Relaxed structures: Fm-3m NaH(100) on P63/mmc CaIn2P2(0001)

6 cells of NaH(100) on 5 of CaIn2P2(0001), with [01-1] along [1-100]; the film is strained by +3.9% and −0.1% in the plane and −0.5% along its normal. The learned potential PET-MAD placed the film on the substrate, for up to three pairs of terminations. DFT then relaxed up to 6 Å on each side of the interface, with the rest of the substrate held and the rest of the film rigid, and the same atoms of each slab alone.

The interface (15 Ca, 48 H, 30 In, 48 Na and 30 P atoms), relaxed in r2SCAN+rVV10:
171
Lattice="0 6.9899 0 -10.089 -3.4949 0 0 0 57.6" pbc="T T F"
In -8.072 -2.331 7.231
In -6.054 1.164 7.231
In -2.018 1.164 7.231
In -4.036 4.659 7.231
In 0 4.659 7.231
P -6.053 -1.163 8.488
P -8.07 2.332 8.488
P -4.035 2.332 8.488
P 0.001 2.332 8.488
P -2.017 5.827 8.488
Ca -10.087 -3.492 10.216
Ca -8.069 0.003 10.216
Ca -4.034 0.003 10.216
Ca -6.052 3.498 10.216
Ca -2.016 3.498 10.216
P -8.071 -2.33 12.033
P -6.053 1.165 12.033
P -2.018 1.165 12.033
P -4.036 4.66 12.033
P 0 4.66 12.033
In -6.053 -1.165 13.21
In -8.071 2.33 13.21
In -4.036 2.33 13.21
In 0 2.33 13.21
In -2.018 5.825 13.21
In -6.053 -1.165 15.99
In -8.071 2.33 15.99
In -4.036 2.33 15.99
In 0 2.33 15.99
In -2.018 5.825 15.99
P -8.071 -2.33 17.166
P -6.053 1.165 17.166
P -2.018 1.165 17.166
P -4.036 4.66 17.166
P 0 4.66 17.166
Ca -8.071 0 18.955
Ca -4.036 0 18.955
Ca 0 0 18.955
Ca -6.053 3.495 18.955
Ca -2.018 3.495 18.955
P -6.053 -1.165 20.744
P -8.071 2.33 20.744
P -4.036 2.33 20.744
P 0 2.33 20.744
P -2.018 5.825 20.744
In -8.071 -2.33 21.921
In -6.053 1.165 21.921
In -2.018 1.165 21.921
In -4.036 4.66 21.921
In 0 4.66 21.921
In -8.071 -2.33 24.701
In -6.053 1.165 24.701
In -2.018 1.165 24.701
In -4.036 4.66 24.701
In 0 4.66 24.701
P -6.053 -1.165 25.877
P -8.071 2.33 25.877
P -4.036 2.33 25.877
P 0 2.33 25.877
P -2.018 5.825 25.877
Ca -8.06 -0.006 27.685
Ca -4.046 -0.006 27.685
Ca -0.033 0.008 27.68
Ca -6.053 3.49 27.655
Ca -1.984 3.503 27.679
P -8.073 -2.308 29.316
P -4.032 4.682 29.316
P -6.053 1.095 29.541
P -1.993 1.15 29.463
P -0.024 4.646 29.464
In -8.097 2.396 30.393
In -4.008 2.396 30.391
In -6.053 -1.375 30.813
In -10.028 -1.192 30.775
In -2.078 5.797 30.774
H -7.979 2.506 32.202
H -4.12 2.505 32.201
Na -6.046 1.182 32.866
Na -9.667 1.422 33.393
Na -2.415 1.42 33.376
Na -9.501 -1.7 33.849
Na -6.04 -1.529 33.883
Na -2.582 5.291 33.852
H -0.773 -0.102 34.007
H -7.798 -0.033 33.956
H -4.286 -0.033 33.954
H -1.224 3.393 34.008
H -6.041 -1.972 36.082
H -9.326 -1.857 36.221
Na -0.965 -0.086 36.25
Na -7.756 0.008 36.213
Na -4.326 0.009 36.212
H -2.756 5.133 36.222
H -9.4 1.673 36.299
H -6.041 1.724 36.279
H -2.682 1.673 36.303
Na -7.744 3.343 36.348
Na -4.337 3.343 36.348
Na -1.03 3.406 36.25
Na -9.404 -1.836 38.638
Na -6.041 -1.836 38.638
H -7.723 -0.089 38.638
H -4.359 -0.088 38.638
H -0.997 -0.088 38.638
Na -9.404 1.659 38.638
Na -6.041 1.659 38.638
Na -2.678 1.659 38.638
H -7.723 3.407 38.638
H -4.359 3.407 38.638
H -0.997 3.406 38.638
Na -2.678 5.154 38.638
H -9.404 -1.836 41.005
H -6.041 -1.836 41.005
Na -7.723 -0.089 41.005
Na -4.359 -0.088 41.005
Na -0.997 -0.088 41.005
H -9.404 1.659 41.005
H -6.041 1.659 41.005
H -2.678 1.659 41.005
Na -7.723 3.407 41.005
Na -4.359 3.407 41.005
Na -0.997 3.406 41.005
H -2.678 5.154 41.005
Na -9.404 -1.836 43.371
Na -6.041 -1.836 43.371
H -7.723 -0.089 43.371
H -4.359 -0.088 43.371
H -0.997 -0.088 43.371
Na -9.404 1.659 43.371
Na -6.041 1.659 43.371
Na -2.678 1.659 43.371
H -7.723 3.407 43.371
H -4.359 3.407 43.371
H -0.997 3.406 43.371
Na -2.678 5.154 43.371
H -9.404 -1.836 45.738
H -6.041 -1.836 45.738
Na -7.723 -0.089 45.738
Na -4.359 -0.088 45.738
Na -0.997 -0.088 45.738
H -9.404 1.659 45.738
H -6.041 1.659 45.738
H -2.678 1.659 45.738
Na -7.723 3.407 45.738
Na -4.359 3.407 45.738
Na -0.997 3.406 45.738
H -2.678 5.154 45.738
Na -9.393 -1.829 48.098
Na -6.03 -1.829 48.098
H -7.721 -0.083 48.093
H -4.358 -0.083 48.093
H -0.995 -0.083 48.093
Na -9.393 1.666 48.098
Na -6.03 1.666 48.098
Na -2.667 1.666 48.098
H -7.721 3.412 48.093
H -4.358 3.412 48.093
H -0.995 3.412 48.093
Na -2.667 5.161 48.098
H -9.407 -1.831 50.474
H -6.044 -1.831 50.474
Na -7.72 -0.088 50.45
Na -4.357 -0.088 50.45
Na -0.994 -0.088 50.45
H -9.407 1.664 50.474
H -6.044 1.664 50.474
H -2.681 1.664 50.474
Na -7.72 3.407 50.45
Na -4.357 3.407 50.45
Na -0.994 3.407 50.45
H -2.681 5.159 50.474

The strained slab of Fm-3m NaH(100) alone (48 H and 48 Na atoms), relaxed in r2SCAN+rVV10:
96
Lattice="0 6.9899 0 -10.089 -3.4949 0 0 0 30.24" pbc="T T F"
H -7.722 -0.094 6.843
H -4.363 -0.098 6.848
H -1.003 -0.091 6.847
H -7.731 3.401 6.842
H -4.366 3.395 6.841
H -0.998 3.404 6.843
Na -9.397 -1.851 6.864
Na -6.037 -1.847 6.857
Na -9.401 1.645 6.86
Na -6.041 1.646 6.856
Na -2.673 1.642 6.861
Na -2.675 5.133 6.864
H -9.406 -1.835 9.218
H -6.046 -1.85 9.217
Na -7.722 -0.107 9.215
Na -4.354 -0.102 9.218
Na -0.99 -0.091 9.217
H -6.045 1.65 9.219
H -9.407 1.657 9.216
H -2.681 1.654 9.221
Na -7.714 3.389 9.214
Na -4.358 3.391 9.214
Na -0.992 3.405 9.221
H -2.68 5.143 9.217
Na -9.403 -1.849 11.564
Na -6.04 -1.849 11.564
H -7.721 -0.102 11.564
H -4.358 -0.102 11.564
H -0.995 -0.102 11.564
Na -9.403 1.645 11.564
Na -6.04 1.645 11.564
Na -2.677 1.645 11.564
H -7.721 3.393 11.564
H -4.358 3.393 11.564
H -0.995 3.393 11.564
Na -2.677 5.14 11.564
H -9.403 -1.849 13.93
H -6.04 -1.849 13.93
Na -7.721 -0.102 13.93
Na -4.358 -0.102 13.93
Na -0.995 -0.102 13.93
H -9.403 1.645 13.93
H -6.04 1.645 13.93
H -2.677 1.645 13.93
Na -7.721 3.393 13.93
Na -4.358 3.393 13.93
Na -0.995 3.393 13.93
H -2.677 5.14 13.93
Na -9.403 -1.849 16.297
Na -6.04 -1.849 16.297
H -7.721 -0.102 16.297
H -4.358 -0.102 16.297
H -0.995 -0.102 16.297
Na -9.403 1.645 16.297
Na -6.04 1.645 16.297
Na -2.677 1.645 16.297
H -7.721 3.393 16.297
H -4.358 3.393 16.297
H -0.995 3.393 16.297
Na -2.677 5.14 16.297
H -9.403 -1.849 18.663
H -6.04 -1.849 18.663
Na -7.721 -0.102 18.663
Na -4.358 -0.102 18.663
Na -0.995 -0.102 18.663
H -9.403 1.645 18.663
H -6.04 1.645 18.663
H -2.677 1.645 18.663
Na -7.721 3.393 18.663
Na -4.358 3.393 18.663
Na -0.995 3.393 18.663
H -2.677 5.14 18.663
Na -9.392 -1.842 21.023
Na -6.029 -1.842 21.023
H -7.72 -0.096 21.018
H -4.357 -0.096 21.018
H -0.994 -0.096 21.018
Na -9.392 1.652 21.023
Na -6.029 1.652 21.023
Na -2.666 1.652 21.023
H -7.72 3.399 21.018
H -4.357 3.399 21.018
H -0.994 3.399 21.018
Na -2.666 5.147 21.023
H -9.405 -1.844 23.399
H -6.043 -1.844 23.399
Na -7.719 -0.101 23.375
Na -4.356 -0.101 23.375
Na -0.993 -0.101 23.375
H -9.405 1.65 23.399
H -6.043 1.65 23.399
H -2.68 1.65 23.399
Na -7.719 3.394 23.375
Na -4.356 3.394 23.375
Na -0.993 3.393 23.375
H -2.68 5.145 23.399
